Relaxed structures from a DFT study of an O vacancy in amorphous In-Ga-Zn oxide (In:Ga:Zn = 2:1:2)

They can include metastable forms and reference structures, such as a clean host or a free molecule. Learned potentials proposed many of the starting structures, and made any amorphous part.

A periodic cell (Ga14In28O90Zn28), relaxed in r2SCAN:
160
Lattice="12.7405 0 0 0 12.7405 0 0 0 12.7405" pbc="T T T"
O 5.991 7.24 0.09
Ga 3.248 1.408 0.311
Ga 8.088 11.633 0.251
O 2.199 12.583 0.303
O 1.332 9.609 0.582
In 1.674 4.801 0.672
O 11.888 11.988 0.68
O 12.613 3.665 0.795
In 11.054 5.372 0.753
Zn 4.259 7.729 0.935
O 9.738 7.193 1.046
Ga 8.357 2.536 1.121
O 3.063 3.176 1.058
O 0.394 6.472 1.083
O 7.848 0.482 1.239
O 10.133 1.871 1.269
In 7.727 6.453 1.303
In 4.867 4.281 1.409
O 3.451 5.973 1.377
O 9.384 10.866 1.375
O 9.034 4.411 1.641
In 5.875 0.612 1.871
O 6.529 2.715 1.853
In 0.159 10.66 1.996
O 7.578 8.497 2.111
In 10.133 0.021 2.209
O 3.799 0.983 2.216
In 9.623 8.94 2.231
O 6.369 5.408 2.456
O 11.756 8.923 2.531
O 4.436 8.533 2.697
O 11.394 5.243 2.849
In 12.595 3.454 2.896
Zn 12.649 7.031 2.915
O 5.347 11.553 2.949
Zn 3.358 12.016 3
O 0.938 1.677 3.089
O 1.71 4.408 3.096
In 6.203 9.427 3.339
O 1.859 10.801 3.308
In 2.816 2.51 3.368
Ga 6.672 3.834 3.437
Ga 9.792 4.21 3.4
In 3.037 5.975 3.445
O 11.595 11.732 3.388
Zn 2.804 9.096 3.471
O 4.588 3.681 3.564
O 1.706 7.536 3.672
O 8.316 3.067 3.852
O 8.944 0.081 3.961
Zn 12.695 0.392 3.957
O 10.987 2.787 4.016
O 9.574 9.168 4.386
Zn 11.543 9.219 4.56
Zn 8.935 11.041 4.617
O 9.497 5.543 4.766
O 12.168 7.309 4.835
O 7.006 10.647 4.884
O 3.423 12.438 4.942
O 6.595 7.964 5.044
O 6.07 1.413 5.062
O 6.52 4.359 5.25
In 5.476 12.121 5.212
In 8.205 1.459 5.288
O 3.762 5.996 5.312
O 2.831 2.554 5.611
Ga 11.053 6.121 5.635
Zn 1.143 7.874 5.631
In 1.936 11.109 5.577
In 4.867 3.023 5.717
O 2.843 9.197 5.651
O 0.434 0.007 5.755
Zn 11.177 2.869 5.906
In 5.748 6.218 5.916
In 8.572 7.931 5.896
O 0.069 9.907 5.853
Zn 8.344 4.531 6.015
O 11.909 4.684 6.308
O 9.869 11.386 6.338
O 9.271 2.852 6.533
Zn 6.146 9.329 6.501
O 10.317 7.32 6.839
In 11.829 11.475 6.83
In 1.688 1.347 6.893
Zn 2.863 5.297 6.853
O 5.168 10.877 6.896
O 7.696 6.176 6.963
O 7.505 0.098 7.056
O 12.459 2.311 7.243
O 4.725 4.516 7.27
O 1.958 7.148 7.345
Ga 3.273 8.449 7.287
O 5.021 7.696 7.352
O 7.93 9.4 7.359
Ga 8.413 11.229 7.424
O 2.17 11.904 7.564
Ga 12.725 4.248 7.906
O 6.91 2.768 8.077
O 4.632 0.719 8.222
O 1.798 4.488 8.176
Ga 6.436 0.974 8.335
Zn 8.861 2.878 8.458
In 11.323 7.981 8.542
In 4.001 11.384 8.481
Ga 5.719 4.04 8.721
O 12.021 12.203 8.714
Zn 8.358 6.151 8.79
O 3.306 9.426 8.829
O 12.275 6.036 8.862
O 1.654 1.395 9.017
Ga 5.315 7.231 9.123
In 11.731 1.474 9.178
O 8.698 11.136 9.214
Zn 1.196 12.186 9.236
O 9.652 1.365 9.341
O 9.151 4.499 9.509
O 6.368 5.668 9.456
In 1.607 6.218 9.496
O 9.366 7.639 9.524
Zn 8.132 9.251 9.533
O 12.242 3.503 9.577
Zn 3.541 1.419 9.709
O 3.737 6.673 9.893
O 6.25 8.578 9.914
O 4.865 3.024 9.963
O 6.913 0.509 10.093
Zn 12.643 9.627 10.075
Ga 8.732 12.728 10.128
Zn 11.336 5.065 10.348
Zn 3.19 8.468 10.527
O 3.887 11.843 10.548
Zn 1.079 2.824 10.642
O 1.264 8.032 10.641
O 0.965 11.118 10.795
Zn 3.591 4.032 11.121
O 1.813 4.794 11.229
O 12.412 1.435 11.262
Ga 8.805 4.246 11.332
Zn 5.562 12.405 11.301
O 2.767 2.136 11.365
Zn 6.242 5.878 11.457
Zn 6.021 2.554 11.581
In 9.691 7.747 11.645
O 11.428 6.532 11.681
O 8.342 9.323 11.663
O 11.367 9.275 11.7
O 9.34 12.224 11.76
O 10.523 4.013 11.89
O 8.183 5.905 11.899
O 7.873 2.842 12.035
In 6.273 9.133 11.959
O 5.245 4.379 12.134
In 2.665 10.786 12.084
O 4.036 9.134 12.166
Zn 0.437 12.673 12.152
Zn 10.692 10.934 12.297
In 0.205 8.019 12.472
O 5.106 1.115 12.588
Zn 11.366 2.363 12.595
O 6.382 11.148 12.559

A periodic cell (Ga14In28O90Zn28), relaxed in HSE06:
160
Lattice="12.7405 0 0 0 12.7405 0 0 0 12.7405" pbc="T T T"
O 5.986 7.26 0.085
Ga 3.246 1.41 0.303
Ga 8.078 11.629 0.262
O 2.21 12.58 0.281
O 1.315 9.614 0.562
In 1.671 4.81 0.672
O 11.896 11.955 0.663
O 12.614 3.678 0.804
In 11.044 5.371 0.76
Zn 4.26 7.743 0.945
O 3.064 3.192 1.038
Ga 8.368 2.528 1.121
O 0.41 6.482 1.074
O 9.716 7.192 1.053
O 7.833 0.464 1.25
O 10.126 1.828 1.263
In 7.709 6.483 1.294
In 4.857 4.288 1.422
O 3.453 5.978 1.405
O 9.371 10.854 1.386
O 9.055 4.376 1.654
In 5.864 0.625 1.859
O 6.549 2.702 1.863
In 0.153 10.649 1.988
O 7.579 8.493 2.137
In 10.115 0.003 2.218
O 3.788 0.996 2.202
In 9.617 8.933 2.241
O 6.386 5.394 2.427
O 11.742 8.93 2.538
O 4.439 8.589 2.687
O 11.404 5.255 2.836
In 12.601 3.469 2.894
Zn 12.643 7.042 2.91
O 5.357 11.586 2.937
Zn 3.361 12.016 2.982
O 0.938 1.7 3.092
O 1.717 4.4 3.1
In 6.206 9.434 3.338
O 1.849 10.803 3.292
In 2.814 2.507 3.363
Ga 6.685 3.836 3.425
Ga 9.804 4.21 3.404
O 11.604 11.755 3.356
O 4.598 3.648 3.547
In 3.007 5.973 3.455
Zn 2.801 9.1 3.485
O 1.705 7.537 3.678
Zn 12.708 0.398 3.949
O 8.316 3.086 3.895
O 8.962 0.092 3.987
O 11.007 2.82 4.023
O 9.561 9.166 4.387
Zn 11.529 9.209 4.572
Zn 8.919 11.045 4.636
O 9.515 5.537 4.765
O 12.168 7.31 4.842
O 6.985 10.656 4.866
O 3.423 12.413 4.92
O 6.07 1.408 5.123
O 6.6 7.973 5.052
O 6.5 4.379 5.231
In 5.462 12.125 5.197
In 8.198 1.459 5.299
O 3.783 5.963 5.292
O 2.844 2.522 5.6
Ga 11.05 6.131 5.643
Zn 1.137 7.887 5.636
In 1.934 11.118 5.569
In 4.863 3.037 5.695
O 2.833 9.211 5.653
O 0.438 0.016 5.75
O 0.065 9.93 5.846
Zn 11.161 2.897 5.921
In 5.756 6.231 5.904
In 8.566 7.944 5.909
Zn 8.334 4.526 5.982
O 11.894 4.702 6.341
O 9.887 11.358 6.346
O 9.259 2.847 6.541
Zn 6.146 9.348 6.502
O 10.315 7.342 6.83
In 11.838 11.49 6.82
In 1.674 1.357 6.886
Zn 2.885 5.321 6.873
O 5.165 10.895 6.886
O 7.698 6.177 6.953
O 7.546 0.099 7.079
O 12.461 2.322 7.248
O 4.73 4.495 7.264
O 1.965 7.152 7.33
O 5.012 7.691 7.338
Ga 3.27 8.456 7.28
O 7.928 9.413 7.353
Ga 8.44 11.23 7.441
O 2.179 11.914 7.547
Ga 12.729 4.253 7.918
O 6.913 2.76 8.104
O 4.653 0.707 8.239
O 1.794 4.511 8.183
Ga 6.451 0.963 8.337
Zn 8.86 2.863 8.472
In 11.311 7.968 8.548
In 4 11.391 8.469
Ga 5.717 4.032 8.719
O 12.036 12.23 8.685
Zn 8.351 6.132 8.788
O 3.313 9.435 8.811
O 12.279 6.037 8.883
O 1.672 1.404 8.997
Ga 5.309 7.226 9.106
In 11.731 1.48 9.182
O 8.733 11.12 9.222
Zn 1.202 12.197 9.218
O 9.665 1.352 9.356
O 9.14 4.488 9.527
O 6.351 5.666 9.453
In 1.604 6.213 9.51
O 9.366 7.619 9.527
Zn 8.138 9.24 9.54
O 12.243 3.499 9.579
Zn 3.55 1.443 9.69
O 3.727 6.681 9.868
O 6.24 8.569 9.899
O 4.871 3.035 9.976
O 6.926 0.478 10.086
Zn 12.644 9.62 10.075
Ga 8.739 12.713 10.133
Zn 11.336 5.059 10.361
Zn 3.186 8.47 10.506
O 3.895 11.812 10.537
Zn 1.082 2.817 10.642
O 1.262 8.017 10.644
O 0.974 11.116 10.772
Zn 3.591 4.02 11.148
O 1.818 4.798 11.242
O 12.416 1.433 11.261
Ga 8.805 4.244 11.348
Zn 5.56 12.395 11.295
O 2.771 2.133 11.358
Zn 6.237 5.877 11.462
Zn 6.018 2.565 11.602
In 9.692 7.737 11.647
O 11.414 6.522 11.705
O 8.326 9.278 11.656
O 11.362 9.254 11.702
O 9.325 12.196 11.764
O 10.52 4.013 11.905
O 8.171 5.894 11.917
In 6.256 9.132 11.928
O 7.875 2.841 12.044
In 2.657 10.787 12.071
Zn 0.435 12.658 12.145
O 5.244 4.384 12.157
O 4.021 9.139 12.151
Zn 10.681 10.914 12.306
In 0.205 8.016 12.464
O 6.39 11.126 12.538
O 5.105 1.11 12.584
Zn 11.371 2.364 12.606

A periodic cell (Ga14In28O90Zn28), relaxed in r2SCAN:
160
Lattice="12.7405 0 0 0 12.7405 0 0 0 12.7405" pbc="T T T"
In 2.698 10.773 0.003
Ga 8.16 11.213 0.047
O 5.994 7.278 0.193
Ga 3.369 1.538 0.273
O 3.285 3.384 0.41
O 12.194 12.003 0.594
In 1.627 4.721 0.681
O 1.22 9.405 0.727
O 12.584 3.56 0.833
In 11.075 5.379 0.808
Zn 4.172 7.707 0.953
Ga 8.387 2.767 1.142
O 0.348 6.397 1.073
O 9.774 7.193 1.09
O 9.618 10.696 1.216
O 7.863 12.678 1.244
O 9.994 1.841 1.279
In 4.902 4.362 1.371
O 3.406 5.963 1.397
In 7.734 6.458 1.392
In 5.947 0.481 1.68
O 9.07 4.489 1.68
O 6.641 2.551 1.85
O 3.692 0.988 2.02
In 0.071 10.615 2.052
O 7.628 8.465 2.188
In 9.834 12.691 2.161
In 9.669 8.914 2.304
O 6.421 5.289 2.507
O 11.765 8.858 2.639
O 4.405 8.612 2.65
Zn 3.329 11.877 2.701
In 12.613 3.328 2.928
O 1.81 4.144 2.914
O 11.445 5.17 2.915
Zn 12.668 7.014 2.943
O 5.309 11.556 2.852
In 6.187 9.391 3.321
O 1.828 10.733 3.297
O 11.416 11.738 3.272
O 0.9 1.567 3.362
O 4.518 3.576 3.365
Ga 9.793 4.216 3.45
Ga 6.493 3.642 3.53
In 2.986 5.759 3.467
Zn 2.777 8.997 3.542
In 2.884 2.167 3.652
O 1.723 7.398 3.754
O 8.271 3.15 3.934
O 8.911 0.057 4.041
O 10.943 2.745 4.04
Zn 12.433 0.329 4.09
O 9.567 9.149 4.454
Zn 11.525 9.189 4.637
O 3.377 12.637 4.645
Zn 9 11.03 4.716
O 9.441 5.571 4.756
O 7.005 10.655 4.795
O 6.094 1.46 4.948
O 12.134 7.272 4.876
O 6.53 7.937 5.043
In 5.46 12.187 4.98
In 8.226 1.484 5.299
O 6.342 4.228 5.343
O 3.731 5.961 5.312
In 1.936 11.223 5.456
Ga 11.001 6.096 5.632
O 2.958 9.339 5.627
Zn 1.088 7.915 5.668
O 2.827 2.593 5.76
O 0.188 9.847 5.762
O 0.325 12.652 5.842
Zn 11.131 2.86 5.928
Zn 8.24 4.505 5.947
In 8.501 7.911 5.884
In 5.692 6.168 5.952
In 4.896 2.779 6.161
O 11.844 4.673 6.349
Zn 6.131 9.403 6.404
O 10.006 11.315 6.431
O 9.241 2.899 6.565
O 5.24 11.036 6.737
Zn 2.834 5.268 6.823
O 10.216 7.256 6.849
In 1.554 1.339 6.917
O 7.638 6.154 6.952
O 7.648 0.184 7.052
In 11.956 11.161 7.147
Ga 3.266 8.497 7.236
O 12.419 2.319 7.268
O 1.958 7.206 7.334
O 5.005 7.729 7.345
O 7.891 9.444 7.329
O 4.675 4.567 7.41
Ga 8.485 11.264 7.427
O 2.248 12.041 7.496
O 4.831 1.235 7.707
Ga 12.693 4.224 7.92
O 1.747 4.539 8.145
Ga 6.579 1.094 8.283
O 6.966 2.943 8.256
In 4.059 11.416 8.292
Zn 8.924 2.995 8.497
In 11.146 7.758 8.596
O 12.004 9.561 8.564
Zn 8.289 6.18 8.779
O 3.381 9.489 8.785
O 12.324 12.317 8.814
Ga 5.668 4.113 8.859
O 12.26 6.045 8.899
O 1.812 1.579 9.057
Ga 5.23 7.282 9.123
In 11.673 1.476 9.203
O 8.597 11.163 9.234
O 9.61 1.377 9.291
Zn 3.713 1.548 9.388
Zn 1.485 12.353 9.401
O 9.216 4.618 9.541
O 6.345 5.755 9.495
In 1.612 6.238 9.458
Zn 8.036 9.303 9.49
O 12.235 3.507 9.588
O 9.267 7.708 9.59
O 6.236 8.572 9.934
O 6.925 0.617 10.046
O 3.69 6.715 9.959
O 4.045 12.438 10.035
O 4.708 3.087 10.083
Ga 8.721 0.025 10.151
Zn 0.094 9.893 10.228
Zn 11.374 5.029 10.418
Zn 3.055 8.617 10.504
O 1.187 8.037 10.573
Zn 1.103 2.736 10.706
O 1.343 11.177 10.931
O 12.228 1.422 11.239
Zn 3.678 4.354 11.248
O 1.785 4.688 11.176
Zn 5.545 12.425 11.187
Ga 8.834 4.354 11.35
Zn 6.345 6.062 11.465
Zn 6.074 2.634 11.584
O 11.38 9.311 11.615
O 11.372 6.563 11.665
In 9.664 7.849 11.727
O 9.387 12.166 11.717
O 2.077 1.306 11.812
O 8.237 9.406 11.808
O 8.246 6.012 11.946
O 7.916 2.932 12.042
O 10.521 4.035 11.96
In 6.106 9.13 11.954
Zn 0.615 0.05 12.058
O 5.453 4.508 12.108
O 3.938 9.052 12.167
Zn 10.896 11.046 12.287
In 0.155 7.958 12.422
O 6.305 11.147 12.381
O 5.154 1.16 12.486
Zn 11.285 2.31 12.627

A periodic cell (Ga14In28O90Zn28), relaxed in HSE06:
160
Lattice="12.7405 0 0 0 12.7405 0 0 0 12.7405" pbc="T T T"
In 2.688 10.76 0.01
Ga 8.157 11.181 0.042
O 5.997 7.293 0.187
Ga 3.37 1.545 0.286
O 3.272 3.394 0.427
O 12.234 11.961 0.558
In 1.617 4.726 0.68
O 1.21 9.386 0.72
O 12.587 3.566 0.85
In 11.072 5.383 0.812
Zn 4.182 7.726 0.961
Ga 8.407 2.771 1.143
O 0.351 6.395 1.06
O 9.757 7.192 1.091
O 9.622 10.672 1.213
O 9.979 1.798 1.26
O 7.845 12.598 1.275
In 4.869 4.398 1.387
O 3.398 5.983 1.419
In 7.727 6.473 1.381
In 5.955 0.48 1.687
O 9.094 4.473 1.692
O 6.692 2.507 1.878
O 3.677 1.007 2.03
In 0.07 10.606 2.038
O 7.628 8.453 2.211
In 9.803 12.67 2.168
In 9.663 8.905 2.305
O 6.443 5.266 2.468
O 11.752 8.866 2.645
O 4.41 8.631 2.663
Zn 3.324 11.891 2.7
In 12.62 3.356 2.935
O 1.813 4.17 2.924
O 11.454 5.193 2.904
Zn 12.653 7.025 2.942
O 5.309 11.579 2.851
O 11.43 11.772 3.222
O 4.539 3.553 3.336
In 6.191 9.383 3.325
O 1.809 10.74 3.292
O 0.904 1.608 3.371
Ga 6.503 3.636 3.513
Ga 9.804 4.231 3.458
In 2.948 5.801 3.472
Zn 2.772 9.019 3.541
In 2.879 2.201 3.635
O 1.708 7.425 3.754
O 10.96 2.791 4.046
O 8.274 3.175 3.975
O 8.931 0.062 4.062
Zn 12.455 0.333 4.073
O 9.55 9.146 4.449
Zn 11.511 9.18 4.64
Zn 8.977 11.028 4.731
O 3.374 12.597 4.653
O 9.456 5.575 4.763
O 6.981 10.653 4.783
O 12.134 7.274 4.891
O 6.098 1.44 4.975
In 5.44 12.182 4.976
O 6.535 7.935 5.053
In 8.218 1.48 5.302
O 6.321 4.23 5.326
O 3.746 5.937 5.29
In 1.926 11.224 5.452
Ga 10.999 6.108 5.648
O 2.934 9.343 5.638
O 2.842 2.556 5.741
Zn 1.081 7.946 5.674
O 0.171 9.864 5.762
O 0.333 12.653 5.831
Zn 11.117 2.882 5.943
Zn 8.232 4.493 5.919
In 5.697 6.166 5.943
In 8.495 7.914 5.892
In 4.894 2.779 6.15
O 11.824 4.689 6.383
Zn 6.137 9.414 6.404
O 10.007 11.297 6.437
O 9.23 2.885 6.571
O 5.238 11.044 6.739
Zn 2.853 5.304 6.842
O 10.211 7.279 6.848
In 1.552 1.333 6.905
O 7.638 6.149 6.944
O 7.665 0.184 7.067
In 11.95 11.161 7.145
Ga 3.268 8.495 7.236
O 12.432 2.327 7.263
O 1.963 7.208 7.325
O 4.997 7.715 7.337
O 7.892 9.452 7.321
O 4.681 4.556 7.405
Ga 8.495 11.267 7.44
O 2.254 12.044 7.484
O 4.848 1.271 7.702
Ga 12.702 4.22 7.924
O 1.742 4.567 8.148
Ga 6.585 1.096 8.281
O 6.974 2.942 8.281
In 4.048 11.405 8.28
Zn 8.927 2.979 8.51
In 11.14 7.765 8.593
O 11.999 9.559 8.559
Zn 8.285 6.163 8.779
O 3.392 9.486 8.777
O 12.324 12.336 8.781
Ga 5.665 4.102 8.856
O 12.256 6.066 8.918
O 1.82 1.581 9.037
Ga 5.227 7.27 9.112
In 11.683 1.48 9.202
O 8.619 11.149 9.238
O 9.631 1.368 9.308
Zn 3.722 1.547 9.374
Zn 1.48 12.354 9.378
O 6.332 5.745 9.498
In 1.603 6.239 9.466
Zn 8.042 9.292 9.49
O 12.229 3.509 9.58
O 9.213 4.61 9.555
O 9.274 7.697 9.591
O 3.68 6.722 9.935
O 6.236 8.554 9.923
O 6.943 0.599 10.031
O 4.079 12.44 9.999
O 4.711 3.092 10.092
Ga 8.73 0.012 10.151
Zn 0.096 9.878 10.227
Zn 11.365 5.031 10.417
Zn 3.053 8.612 10.497
O 1.187 8.024 10.58
Zn 1.105 2.731 10.701
O 1.353 11.172 10.904
O 12.242 1.43 11.232
O 1.781 4.691 11.186
Zn 5.553 12.441 11.184
Zn 3.669 4.337 11.257
Ga 8.84 4.357 11.362
Zn 6.341 6.052 11.472
Zn 6.062 2.654 11.621
O 11.381 9.293 11.61
O 11.358 6.557 11.685
In 9.666 7.843 11.727
O 9.375 12.141 11.718
O 2.096 1.317 11.81
O 8.232 9.375 11.815
In 6.095 9.125 11.925
Zn 0.637 0.048 12.039
O 10.523 4.037 11.974
O 8.239 6.005 11.956
O 7.909 2.951 12.056
O 5.431 4.517 12.136
O 3.938 9.05 12.158
Zn 10.892 11.032 12.294
O 6.316 11.125 12.334
In 0.151 7.951 12.416
O 5.157 1.161 12.507
Zn 11.295 2.31 12.635
